Relaxed structures: P4/mmm MnPt(110) on F-43m CdTe(110)

6 cells of MnPt(110) on 3 of CdTe(110), with [1-10] along [1-1-2]; the film is strained by +3.3% and +0.0% in the plane and −1.8% along its normal. The learned potential PET-MAD placed the film on the substrate, for up to three pairs of terminations. DFT then relaxed up to 6 Å on each side of the interface, with the rest of the substrate held and the rest of the film rigid, and the same atoms of each slab alone.

The interface (30 Cd, 36 Mn, 36 Pt and 30 Te atoms), relaxed in r2SCAN+rVV10:
132
Lattice="4.6152 6.5269 0 -9.2304 6.5269 0 0 0 48" pbc="T T F"
Te -4.618 5.041 7.457
Te -0.002 5.041 7.457
Te -4.618 11.568 7.457
Cd -2.311 3.733 8.263
Cd 2.304 3.733 8.263
Cd -2.311 10.26 8.263
Cd -4.616 6.459 9.877
Cd -0.001 6.459 9.877
Cd -4.616 12.986 9.877
Te -6.926 8.105 10.005
Te -2.31 8.105 10.005
Te 2.305 8.106 10.005
Cd -2.308 3.264 12.267
Cd 2.308 3.264 12.267
Te -4.615 4.895 12.267
Te 0 4.895 12.267
Cd -2.308 9.79 12.267
Te -4.615 11.422 12.267
Cd 0 0 14.575
Te -2.308 1.632 14.575
Cd -4.615 6.527 14.575
Cd 0 6.527 14.575
Te -6.923 8.159 14.575
Te -2.308 8.159 14.575
Cd -2.308 3.264 16.882
Cd 2.308 3.264 16.882
Te -4.615 4.895 16.882
Te 0 4.895 16.882
Cd -2.308 9.79 16.882
Te -4.615 11.422 16.882
Cd 0 0 19.19
Te -2.308 1.632 19.19
Cd -4.615 6.527 19.19
Cd 0 6.527 19.19
Te -6.923 8.159 19.19
Te -2.308 8.159 19.19
Cd -2.308 3.264 21.498
Cd 2.308 3.263 21.498
Te -4.615 4.895 21.498
Te 0 4.895 21.498
Cd -2.308 9.79 21.498
Te -4.615 11.422 21.498
Cd 0 0 23.805
Te -2.308 1.632 23.805
Cd -4.615 6.527 23.805
Cd 0 6.527 23.805
Te -6.923 8.159 23.805
Te -2.308 8.159 23.805
Cd -6.715 9.983 25.969
Cd -2.31 3.22 26.114
Te 0.033 4.821 26.052
Te -4.585 4.86 26.093
Te -4.377 11.565 26.142
Cd -2.215 9.635 26.184
Te -2.628 7.954 28.43
Cd -5.537 4.809 28.733
Cd -0.339 5.546 28.713
Cd -8.618 6.228 28.715
Te -2.475 2.088 28.809
Te -6.467 9.627 28.89
Mn -4.675 8.476 30.607
Pt -1.406 3.759 30.719
Pt 0.904 6.976 30.748
Pt -7.545 7.986 30.713
Pt -2.056 9.239 30.713
Mn -0.979 0.945 30.754
Mn -4.083 3.213 30.758
Mn 1.254 4.272 30.771
Mn -1.887 6.481 30.765
Pt -5.227 11.275 30.759
Mn -7.142 5.324 30.885
Pt -4.464 5.868 30.927
Pt -2.531 2.065 32.709
Mn 0.147 2.604 32.666
Mn -2.914 4.771 32.737
Pt -0.249 5.34 32.67
Mn 2.446 5.867 32.683
Pt -8.723 6.413 32.688
Mn -6.011 6.983 32.729
Pt -3.315 7.54 32.739
Mn -0.623 8.056 32.696
Pt -6.387 9.643 32.697
Mn -3.702 10.189 32.696
Pt -5.63 4.191 32.768
Mn -1.012 0.971 34.677
Mn -4.076 3.14 34.691
Pt -1.373 3.693 34.667
Mn 1.301 4.233 34.654
Mn -7.17 5.323 34.675
Pt -4.47 5.865 34.685
Mn -1.773 6.41 34.677
Pt 0.911 6.947 34.664
Pt -7.567 8.042 34.671
Mn -4.864 8.592 34.691
Pt -2.167 9.124 34.703
Pt -5.245 11.307 34.661
Pt -2.548 2.059 36.635
Mn 0.144 2.603 36.635
Pt -5.625 4.235 36.635
Mn -2.933 4.779 36.635
Pt -0.24 5.323 36.635
Mn 2.452 5.866 36.635
Pt -8.702 6.41 36.635
Mn -6.009 6.954 36.635
Pt -3.317 7.498 36.635
Mn -0.625 8.042 36.635
Pt -6.394 9.674 36.635
Mn -3.702 10.218 36.635
Mn -1.01 0.971 38.597
Mn -4.086 3.147 38.597
Pt -1.394 3.691 38.597
Mn 1.298 4.235 38.597
Mn -7.163 5.322 38.597
Pt -4.471 5.866 38.597
Mn -1.779 6.41 38.597
Pt 0.913 6.954 38.597
Pt -7.548 8.042 38.597
Mn -4.856 8.586 38.597
Pt -2.163 9.13 38.597
Pt -5.24 11.306 38.597
Pt -2.548 2.059 40.558
Mn 0.144 2.603 40.558
Pt -5.625 4.235 40.558
Mn -2.933 4.779 40.558
Pt -0.24 5.323 40.558
Mn 2.452 5.866 40.558
Pt -8.702 6.41 40.558
Mn -6.009 6.954 40.558
Pt -3.317 7.498 40.558
Mn -0.625 8.042 40.558
Pt -6.394 9.674 40.558
Mn -3.702 10.218 40.558

The strained slab of P4/mmm MnPt(110) alone (36 Mn and 36 Pt atoms), relaxed in r2SCAN+rVV10:
72
Lattice="4.6152 6.5269 0 -9.2304 6.5269 0 0 0 23.04" pbc="T T F"
Mn -0.918 1.242 6.556
Mn -3.994 3.417 6.556
Mn 1.39 4.505 6.556
Mn -7.071 5.593 6.556
Mn -1.687 6.681 6.556
Mn -4.764 8.857 6.556
Pt -1.303 3.962 6.709
Pt -4.38 6.138 6.709
Pt 1.004 7.226 6.709
Pt -7.457 8.313 6.709
Pt -2.072 9.401 6.709
Pt -5.149 11.577 6.709
Pt -2.457 2.33 8.575
Mn 0.235 2.874 8.568
Pt -5.534 4.506 8.575
Mn -2.841 5.05 8.568
Pt -0.149 5.594 8.575
Mn 2.543 6.138 8.568
Pt -8.61 6.681 8.575
Mn -5.918 7.225 8.568
Pt -3.226 7.769 8.575
Mn -0.534 8.313 8.568
Pt -6.303 9.945 8.575
Mn -3.611 10.489 8.568
Mn -0.918 1.242 10.538
Mn -3.995 3.418 10.538
Pt -1.303 3.962 10.534
Mn 1.389 4.506 10.538
Mn -7.072 5.593 10.538
Pt -4.38 6.137 10.534
Mn -1.688 6.681 10.538
Pt 1.005 7.225 10.534
Pt -7.456 8.313 10.534
Mn -4.764 8.857 10.538
Pt -2.072 9.401 10.534
Pt -5.149 11.577 10.534
Pt -2.457 2.33 12.501
Mn 0.236 2.874 12.501
Pt -5.533 4.506 12.501
Mn -2.841 5.05 12.501
Pt -0.149 5.594 12.501
Mn 2.543 6.138 12.501
Pt -8.61 6.681 12.501
Mn -5.918 7.225 12.501
Pt -3.226 7.769 12.501
Mn -0.534 8.313 12.501
Pt -6.303 9.945 12.501
Mn -3.61 10.489 12.501
Mn -0.918 1.242 14.463
Mn -3.995 3.418 14.463
Pt -1.303 3.962 14.463
Mn 1.39 4.506 14.463
Mn -7.072 5.594 14.463
Pt -4.38 6.138 14.463
Mn -1.687 6.681 14.463
Pt 1.005 7.225 14.463
Pt -7.456 8.313 14.463
Mn -4.764 8.857 14.463
Pt -2.072 9.401 14.463
Pt -5.149 11.577 14.463
Pt -2.457 2.33 16.424
Mn 0.236 2.874 16.424
Pt -5.533 4.506 16.424
Mn -2.841 5.05 16.424
Pt -0.149 5.594 16.424
Mn 2.543 6.138 16.424
Pt -8.61 6.681 16.424
Mn -5.918 7.225 16.424
Pt -3.226 7.769 16.424
Mn -0.534 8.313 16.424
Pt -6.303 9.945 16.424
Mn -3.61 10.489 16.424
